Relaxed structures from a DFT study of these cases:
- the reaction Zn(HCOO)* + F* + HCOOH(g) → Zn(HCOO)2* + HF(g) at a top Zn atom (originally bonded to 5 F) on ZnF2(110)
- the reaction Zn(HCOO)2* → Zn vacancy + Zn(HCOO)2(g) at a top Zn atom (originally bonded to 5 F) on ZnF2(110)
- the reaction Zn* + 2 F* → Zn vacancy + ZnF2(g) at a top Zn atom (originally bonded to 5 F) on ZnF2(110)
- the reaction Zn* + 2 F* + 2 HCOOH(g) → Zn vacancy + Zn(HCOO)2(g) + 2 HF(g) at a top Zn atom (originally bonded to 5 F) on ZnF2(110)
- the vacancy left by removing a top Zn atom (originally bonded to 5 F) and 2 F on ZnF2(110)
- the etch reaction ZnF2(s) + 2 HCOOH(g) → Zn(HCOO)2(g) + 2 HF(g) of bulk ZnF2 (P42/mnm)
- a top Zn atom (originally bonded to 5 F) carrying 1 HCOO (the surface has 1 F fewer) on ZnF2(110)
- a top Zn atom (originally bonded to 5 F) carrying 2 HCOO (the surface has 2 F fewer) on ZnF2(110)

They can include metastable forms and reference structures, such as a clean host or a free molecule. Learned potentials proposed many of the starting structures, and made any amorphous part.

A slab (C2F94H2O4Zn48), relaxed in r2SCAN+rVV10 with the first 40 atoms held:
150
Lattice="13.2354 0 0 6.6177 12.4841 0 0 0 30" pbc="T T F"
F 0.038 0 6
F 6.654 0 6
F 6.655 3.121 6
F 13.273 3.121 6
F 6.655 6.242 6
F 13.272 6.242 6
F 6.656 9.364 6
F 13.272 9.363 6
F 4.474 1.561 6.997
F 11.092 1.561 6.997
F 4.474 4.682 6.997
F 11.091 4.682 6.997
F 4.474 7.803 6.997
F 11.091 7.803 6.997
F 11.091 10.924 6.997
F 17.709 10.924 6.997
Zn 6.56 1.561 7.133
Zn 13.178 1.561 7.133
Zn 6.56 4.682 7.133
Zn 13.178 4.682 7.133
Zn 6.56 7.803 7.133
Zn 13.178 7.803 7.133
Zn 6.56 10.924 7.133
Zn 13.178 10.924 7.133
F 2.024 1.561 7.246
F 8.642 1.561 7.245
F 8.642 4.682 7.246
F 15.259 4.682 7.246
F 8.642 7.803 7.246
F 15.259 7.803 7.245
F 8.642 10.924 7.246
F 15.259 10.924 7.246
Zn 3.267 0 7.312
Zn 9.885 0 7.311
Zn 3.267 3.121 7.311
Zn 9.884 3.121 7.311
Zn 9.884 6.242 7.312
Zn 16.502 6.242 7.311
Zn 9.884 9.363 7.312
Zn 16.502 9.363 7.311
F 6.456 3.125 8.558
F 13.074 3.128 8.552
F 6.457 6.246 8.558
F 13.078 6.243 8.551
F 6.46 9.36 8.56
F 13.077 9.359 8.553
F 13.066 12.481 8.556
F 19.687 12.482 8.558
F 3.414 3.129 9.26
F 10.043 3.15 9.261
F 3.41 6.241 9.264
F 10.03 6.261 9.291
F 10.023 9.342 9.286
F 16.648 9.361 9.264
F 10.037 12.464 9.26
F 16.661 12.48 9.258
F 1.324 1.556 10.392
F 7.936 1.553 10.397
F 7.941 4.686 10.43
F 14.562 4.685 10.43
F 14.564 7.798 10.433
F 7.935 10.923 10.44
F 14.567 10.934 10.402
Zn 3.313 1.562 10.529
Zn 9.924 1.56 10.524
Zn 13.242 3.113 10.538
Zn 13.244 6.242 10.536
F 7.947 7.8 10.465
Zn 13.246 9.375 10.536
Zn 0 0.001 10.558
Zn 6.615 0.003 10.557
Zn 6.632 3.122 10.561
Zn 3.318 4.683 10.557
Zn 9.932 4.706 10.599
Zn 6.63 6.239 10.553
Zn 16.554 7.802 10.55
Zn 6.628 9.359 10.556
Zn 9.924 10.908 10.58
Zn 16.55 10.923 10.556
F 5.301 1.568 10.682
F 11.914 1.566 10.676
F 5.302 4.681 10.684
F 11.932 4.689 10.701
F 5.301 7.795 10.685
Zn 9.939 7.803 10.653
F 11.939 7.799 10.699
F 11.92 10.922 10.691
F 18.534 10.917 10.684
F 3.2 0.033 11.819
F 3.2 3.124 11.845
F 9.763 3.088 11.809
F 16.446 12.48 11.844
F 9.791 6.233 11.932
F 16.45 6.245 11.853
F 9.812 9.391 11.912
F 16.442 9.357 11.851
F 13.485 3.068 12.529
F 13.5 9.417 12.524
F 0.144 0.013 12.556
F 6.825 0.02 12.555
F 6.788 3.121 12.565
F 6.764 6.222 12.565
F 13.494 6.228 12.569
F 6.755 9.335 12.56
F 11.304 7.835 13.526
F 11.284 4.534 13.565
Zn 3.335 0.058 13.771
Zn 3.342 3.142 13.794
Zn 9.951 3.081 13.756
Zn 3.368 6.24 13.8
Zn 13.297 7.832 13.845
Zn 16.582 9.357 13.798
F 11.286 11.065 13.778
Zn 16.61 12.463 13.793
F 11.226 1.54 13.86
F 4.6 1.591 13.864
Zn 13.29 4.635 13.859
F 4.586 4.675 13.872
Zn 10.109 6.195 13.924
F 4.578 7.81 13.882
Zn 6.669 7.766 13.935
Zn 10.157 9.447 13.888
F 17.849 10.905 13.864
Zn 13.292 1.547 14
Zn 6.683 1.562 13.988
Zn 6.712 4.672 14.004
Zn 6.712 10.912 13.975
F 8.761 11.007 13.992
Zn 13.323 10.951 13.988
F 8.773 1.521 14.126
F 8.791 4.626 14.129
F 15.351 4.715 14.141
F 15.349 7.781 14.14
F 2.137 1.61 14.16
F 15.396 10.904 14.168
O 8.74 7.712 14.404
F 6.629 0.01 15.14
F 6.589 3.115 15.135
F 13.175 3.153 15.101
F 6.473 6.226 15.133
F 6.601 9.336 15.115
F 13.112 9.332 15.06
F 19.818 12.469 15.127
O 13.018 6.23 15.187
C 8.918 8.155 15.627
O 10.856 6.156 15.798
O 9.718 9.066 15.841
C 12.071 6.231 16.049
H 8.344 7.683 16.428
H 12.369 6.302 17.103

A slab (C2F94H2O4Zn48), relaxed in r2SCAN+rVV10 with the first 40 atoms held:
150
Lattice="13.2354 0 0 6.6177 12.4841 0 0 0 30" pbc="T T F"
F 0.038 0 6
F 6.654 0 6
F 6.655 3.121 6
F 13.273 3.121 6
F 6.655 6.242 6
F 13.272 6.242 6
F 6.656 9.364 6
F 13.272 9.363 6
F 4.474 1.561 6.997
F 11.092 1.561 6.997
F 4.474 4.682 6.997
F 11.091 4.682 6.997
F 4.474 7.803 6.997
F 11.091 7.803 6.997
F 11.091 10.924 6.997
F 17.709 10.924 6.997
Zn 6.56 1.561 7.133
Zn 13.178 1.561 7.133
Zn 6.56 4.682 7.133
Zn 13.178 4.682 7.133
Zn 6.56 7.803 7.133
Zn 13.178 7.803 7.133
Zn 6.56 10.924 7.133
Zn 13.178 10.924 7.133
F 2.024 1.561 7.246
F 8.642 1.561 7.245
F 8.642 4.682 7.246
F 15.259 4.682 7.246
F 8.642 7.803 7.246
F 15.259 7.803 7.245
F 8.642 10.924 7.246
F 15.259 10.924 7.246
Zn 3.267 0 7.312
Zn 9.885 0 7.311
Zn 3.267 3.121 7.311
Zn 9.884 3.121 7.311
Zn 9.884 6.242 7.312
Zn 16.502 6.242 7.311
Zn 9.884 9.363 7.312
Zn 16.502 9.363 7.311
F 6.494 0 8.558
F 6.487 3.131 8.556
F 13.104 3.124 8.558
F 6.486 6.243 8.559
F 13.101 6.246 8.557
F 6.485 9.354 8.558
F 13.1 9.361 8.559
F 19.731 12.479 8.557
F 3.346 3.129 9.264
F 9.942 3.152 9.264
F 3.346 6.241 9.268
F 9.924 6.261 9.295
F 9.94 9.339 9.288
F 16.577 9.359 9.268
F 9.956 12.467 9.262
F 16.569 12.477 9.261
F 1.294 1.574 10.513
Zn 3.281 1.564 10.539
F 7.915 1.565 10.508
Zn 9.907 1.558 10.526
Zn 6.577 3.112 10.548
F 14.528 4.686 10.522
F 14.526 7.795 10.524
Zn 6.571 9.375 10.548
F 7.912 10.918 10.534
F 14.531 10.91 10.521
Zn 6.592 0 10.567
Zn 13.211 0.003 10.567
F 5.266 1.549 10.576
F 11.893 1.553 10.579
Zn 13.191 3.122 10.568
Zn 3.274 4.683 10.563
F 5.263 4.68 10.603
F 7.899 4.693 10.583
Zn 9.896 4.706 10.609
F 11.888 4.682 10.596
Zn 6.567 6.242 10.552
Zn 13.186 6.24 10.56
F 5.261 7.801 10.606
F 7.893 7.796 10.592
F 11.883 7.801 10.62
Zn 16.508 7.801 10.558
Zn 13.189 9.359 10.561
Zn 9.908 10.912 10.58
F 11.896 10.93 10.61
Zn 16.513 10.921 10.564
F 18.494 10.94 10.578
Zn 9.888 7.802 10.66
F 3.251 0.033 11.833
F 9.947 3.081 11.819
F 3.275 3.127 11.861
F 9.977 6.233 11.943
F 16.499 6.244 11.868
F 9.939 9.4 11.912
F 16.509 9.355 11.868
F 16.488 12.48 11.854
F 6.509 3.056 12.549
F 6.482 9.431 12.546
F 6.648 0.007 12.572
F 13.198 0.023 12.572
F 13.219 3.129 12.579
F 6.451 6.226 12.592
F 13.219 6.226 12.579
F 13.236 9.329 12.571
F 8.6 4.529 13.647
F 8.577 7.846 13.58
Zn 3.319 0.055 13.788
Zn 3.298 3.142 13.815
Zn 9.938 3.081 13.773
Zn 16.505 6.239 13.819
Zn 16.526 9.356 13.819
Zn 16.507 12.464 13.809
Zn 6.599 4.635 13.888
Zn 6.592 7.834 13.868
Zn 9.743 9.449 13.901
F 11.144 10.998 13.888
F 8.614 11.071 13.938
F 8.681 1.543 14.04
F 11.141 1.519 13.989
F 2.065 1.588 14.024
F 4.536 1.61 14.044
Zn 6.614 1.551 14.026
Zn 13.222 1.558 14.007
Zn 13.18 4.669 14.026
F 15.303 4.672 14.005
Zn 9.764 6.199 13.952
Zn 13.224 7.764 13.953
F 15.311 7.809 14.008
Zn 6.575 10.949 14.02
Zn 13.187 10.914 13.991
F 15.28 10.909 14.007
F 11.103 4.637 14.073
F 4.543 4.718 14.075
F 4.542 7.778 14.077
F 17.739 10.902 14.065
O 11.141 7.718 14.395
F 6.636 3.156 15.135
F 6.701 9.326 15.101
F 13.241 9.338 15.132
F 13.162 0.01 15.169
F 13.212 3.109 15.159
O 6.86 6.233 15.223
F 13.358 6.225 15.161
F 13.206 12.47 15.151
C 10.984 8.155 15.626
O 9.025 6.174 15.831
O 10.206 9.08 15.853
C 7.81 6.244 16.082
H 11.553 7.66 16.416
H 7.513 6.322 17.137

A slab (C2F94H2O4Zn48), relaxed in r2SCAN+rVV10 with the first 40 atoms held:
150
Lattice="13.2354 0 0 6.6177 12.4841 0 0 0 30" pbc="T T F"
F 0.038 0 6
F 6.654 0 6
F 6.655 3.121 6
F 13.273 3.121 6
F 6.655 6.242 6
F 13.272 6.242 6
F 6.656 9.364 6
F 13.272 9.363 6
F 4.474 1.561 6.997
F 11.092 1.561 6.997
F 4.474 4.682 6.997
F 11.091 4.682 6.997
F 4.474 7.803 6.997
F 11.091 7.803 6.997
F 11.091 10.924 6.997
F 17.709 10.924 6.997
Zn 6.56 1.561 7.133
Zn 13.178 1.561 7.133
Zn 6.56 4.682 7.133
Zn 13.178 4.682 7.133
Zn 6.56 7.803 7.133
Zn 13.178 7.803 7.133
Zn 6.56 10.924 7.133
Zn 13.178 10.924 7.133
F 2.024 1.561 7.246
F 8.642 1.561 7.245
F 8.642 4.682 7.246
F 15.259 4.682 7.246
F 8.642 7.803 7.246
F 15.259 7.803 7.245
F 8.642 10.924 7.246
F 15.259 10.924 7.246
Zn 3.267 0 7.312
Zn 9.885 0 7.311
Zn 3.267 3.121 7.311
Zn 9.884 3.121 7.311
Zn 9.884 6.242 7.312
Zn 16.502 6.242 7.311
Zn 9.884 9.363 7.312
Zn 16.502 9.363 7.311
F 6.466 0 8.56
F 13.084 0.001 8.561
F 6.456 3.124 8.554
F 13.091 3.123 8.556
F 6.454 6.242 8.558
F 13.093 6.243 8.559
F 6.457 9.362 8.555
F 13.09 9.362 8.555
F 10.019 0.003 9.26
F 3.394 3.115 9.266
F 10.007 3.176 9.274
F 3.397 6.242 9.263
F 10.011 6.242 9.276
F 10.009 9.308 9.275
F 16.629 9.369 9.266
F 10.017 12.481 9.26
F 7.933 1.557 10.438
F 7.933 10.929 10.438
F 1.323 1.561 10.456
Zn 9.927 1.583 10.517
Zn 6.615 3.116 10.542
Zn 13.228 3.118 10.547
Zn 3.306 4.677 10.55
F 7.916 4.686 10.492
F 14.556 4.685 10.469
F 7.918 7.797 10.489
F 14.556 7.799 10.47
Zn 16.542 7.807 10.55
Zn 6.618 9.368 10.545
Zn 13.23 9.368 10.544
Zn 9.927 10.901 10.517
F 14.559 10.926 10.452
Zn 6.616 0 10.568
Zn 13.234 0 10.568
Zn 3.307 1.551 10.561
Zn 6.61 6.243 10.55
Zn 13.221 6.241 10.555
Zn 16.544 10.932 10.561
F 5.292 1.556 10.666
F 11.917 1.556 10.657
F 5.289 4.679 10.672
Zn 9.92 4.742 10.669
F 11.933 4.681 10.696
Zn 9.922 7.742 10.669
F 5.289 7.807 10.672
F 11.934 7.804 10.698
F 11.916 10.927 10.657
F 18.529 10.927 10.669
F 9.843 0.015 11.842
F 9.849 3.09 11.838
F 16.469 6.242 11.844
F 9.84 9.394 11.838
F 9.845 12.469 11.843
F 3.23 3.12 11.856
F 9.858 6.241 11.94
F 16.466 9.365 11.856
F 6.72 3.087 12.549
F 0.138 0.001 12.578
F 6.754 -0.001 12.578
F 13.373 3.097 12.557
F 6.643 6.246 12.588
F 13.414 6.238 12.594
F 6.729 9.391 12.553
F 13.383 9.395 12.551
Zn 9.971 0.005 13.789
Zn 3.351 3.122 13.804
Zn 9.977 3.13 13.779
Zn 3.339 6.242 13.786
Zn 9.987 9.354 13.779
Zn 16.594 9.361 13.803
Zn 9.969 12.479 13.79
F 4.593 1.56 13.915
F 11.22 1.555 13.916
F 11.213 4.649 13.939
F 4.595 4.69 13.927
Zn 6.695 4.657 13.894
Zn 13.252 4.657 13.911
F 4.597 7.79 13.932
Zn 6.701 7.825 13.908
F 11.222 7.834 13.902
Zn 13.257 7.829 13.891
F 11.223 10.931 13.915
F 17.832 10.924 13.906
Zn 6.679 1.558 14.01
Zn 13.292 1.556 14.011
F 8.729 4.628 14.014
F 8.738 7.858 14.048
Zn 6.682 10.924 14.009
Zn 13.296 10.929 14.013
F 2.142 1.561 14.107
F 8.758 1.557 14.105
F 15.36 4.684 14.082
F 15.361 7.802 14.074
F 8.76 10.925 14.107
F 15.382 10.922 14.113
Zn 9.95 6.24 14.619
F 13.255 3.146 15.131
F 6.585 3.151 15.122
F 6.579 9.335 15.125
F 13.25 9.334 15.124
F 6.609 0.002 15.155
O 6.624 6.238 15.232
O 13.274 6.248 15.233
F 19.841 12.48 15.153
O 8.639 6.209 16.235
O 11.243 6.283 16.199
C 12.474 6.283 16.241
C 7.409 6.215 16.258
H 6.907 6.199 17.236
H 12.956 6.32 17.23

A slab (C2F94H2O4Zn48), relaxed in r2SCAN+rVV10 with the first 40 atoms held:
150
Lattice="13.2354 0 0 6.6177 12.4841 0 0 0 30" pbc="T T F"
F 0.038 0 6
F 6.654 0 6
F 6.655 3.121 6
F 13.273 3.121 6
F 6.655 6.242 6
F 13.272 6.242 6
F 6.656 9.364 6
F 13.272 9.363 6
F 4.474 1.561 6.997
F 11.092 1.561 6.997
F 4.474 4.682 6.997
F 11.091 4.682 6.997
F 4.474 7.803 6.997
F 11.091 7.803 6.997
F 11.091 10.924 6.997
F 17.709 10.924 6.997
Zn 6.56 1.561 7.133
Zn 13.178 1.561 7.133
Zn 6.56 4.682 7.133
Zn 13.178 4.682 7.133
Zn 6.56 7.803 7.133
Zn 13.178 7.803 7.133
Zn 6.56 10.924 7.133
Zn 13.178 10.924 7.133
F 2.024 1.561 7.246
F 8.642 1.561 7.245
F 8.642 4.682 7.246
F 15.259 4.682 7.246
F 8.642 7.803 7.246
F 15.259 7.803 7.245
F 8.642 10.924 7.246
F 15.259 10.924 7.246
Zn 3.267 0 7.312
Zn 9.885 0 7.311
Zn 3.267 3.121 7.311
Zn 9.884 3.121 7.311
Zn 9.884 6.242 7.312
Zn 16.502 6.242 7.311
Zn 9.884 9.363 7.312
Zn 16.502 9.363 7.311
F 6.454 3.138 8.542
F 13.084 6.237 8.549
F 6.451 9.341 8.536
F 13.079 9.36 8.55
F 6.466 0.007 8.552
F 13.082 0.009 8.551
F 13.068 3.124 8.552
F 6.465 6.241 8.56
F 10.009 0.036 9.261
F 3.437 3.124 9.263
F 9.979 3.15 9.296
F 3.445 6.241 9.266
F 9.961 6.253 9.301
F 9.976 9.318 9.287
F 16.667 9.347 9.261
F 10.026 12.467 9.259
F 7.938 1.549 10.431
F 1.326 1.579 10.417
F 14.576 4.675 10.399
F 14.577 7.799 10.41
F 7.931 10.947 10.396
F 14.564 10.908 10.4
Zn 3.31 1.555 10.54
Zn 6.613 3.091 10.501
Zn 13.234 3.13 10.545
Zn 3.314 4.678 10.548
F 7.903 4.682 10.538
Zn 6.614 6.24 10.54
Zn 13.24 6.24 10.537
Zn 6.61 9.403 10.489
Zn 13.226 9.351 10.546
Zn 16.54 10.927 10.524
Zn 13.236 0.021 10.56
F 5.297 1.544 10.642
Zn 9.921 1.583 10.604
Zn 9.927 4.689 10.638
F 7.896 7.8 10.567
F 11.918 7.787 10.649
Zn 16.55 7.801 10.56
Zn 9.923 10.903 10.576
F 18.52 10.96 10.587
Zn 13.24 12.462 10.554
F 11.909 1.578 10.68
F 5.311 4.684 10.72
F 11.92 4.685 10.676
F 5.312 7.789 10.72
Zn 9.922 7.799 10.703
F 11.917 10.915 10.652
F 3.197 0.03 11.828
F 16.449 12.447 11.83
F 3.265 3.133 11.862
F 9.748 6.199 11.922
F 16.485 6.231 11.859
F 9.811 9.422 11.902
F 16.518 9.356 11.859
F 9.819 3.108 11.952
F 6.734 3.014 12.501
F 13.435 3.119 12.537
F 13.523 6.214 12.51
F 13.482 9.372 12.52
F 6.614 9.551 12.469
F 0.162 0.02 12.561
F 13.394 12.451 12.551
F 6.592 6.216 12.697
F 11.295 7.83 13.446
Zn 6.63 4.526 13.743
F 11.189 4.734 13.663
F 8.593 7.828 13.721
Zn 6.656 7.975 13.653
Zn 3.344 0.002 13.781
F 11.262 1.395 13.8
Zn 3.379 3.111 13.812
Zn 16.504 6.223 13.802
Zn 16.614 9.333 13.812
F 11.237 10.991 13.784
Zn 16.539 12.413 13.785
F 4.612 1.563 13.88
Zn 10.198 3.032 13.922
Zn 13.241 4.686 13.923
Zn 13.255 7.795 13.902
Zn 6.704 1.468 13.996
F 8.747 1.486 14.006
Zn 13.318 1.552 13.974
F 4.628 4.731 14.001
Zn 10.013 6.351 13.956
F 4.642 7.719 13.964
Zn 10.007 9.355 13.953
Zn 13.266 10.88 13.983
F 17.834 10.887 13.963
Zn 6.693 10.973 14.047
F 8.727 10.981 14.05
F 2.15 1.582 14.143
F 15.385 4.63 14.139
F 15.396 7.807 14.122
F 15.364 10.858 14.117
O 8.435 4.955 14.503
F 6.595 9.287 15.049
F 6.526 3.103 15.074
F 13.015 3.129 15.053
F 13.222 6.242 15.055
F 13.176 9.31 15.093
F 13.246 0.029 15.177
F 13.234 12.429 15.153
C 8.722 4.385 15.641
O 9.591 3.518 15.74
O 10.154 6.744 15.878
O 10.148 9.007 15.859
C 10.211 7.884 16.414
H 8.177 4.71 16.53
H 10.325 7.894 17.508
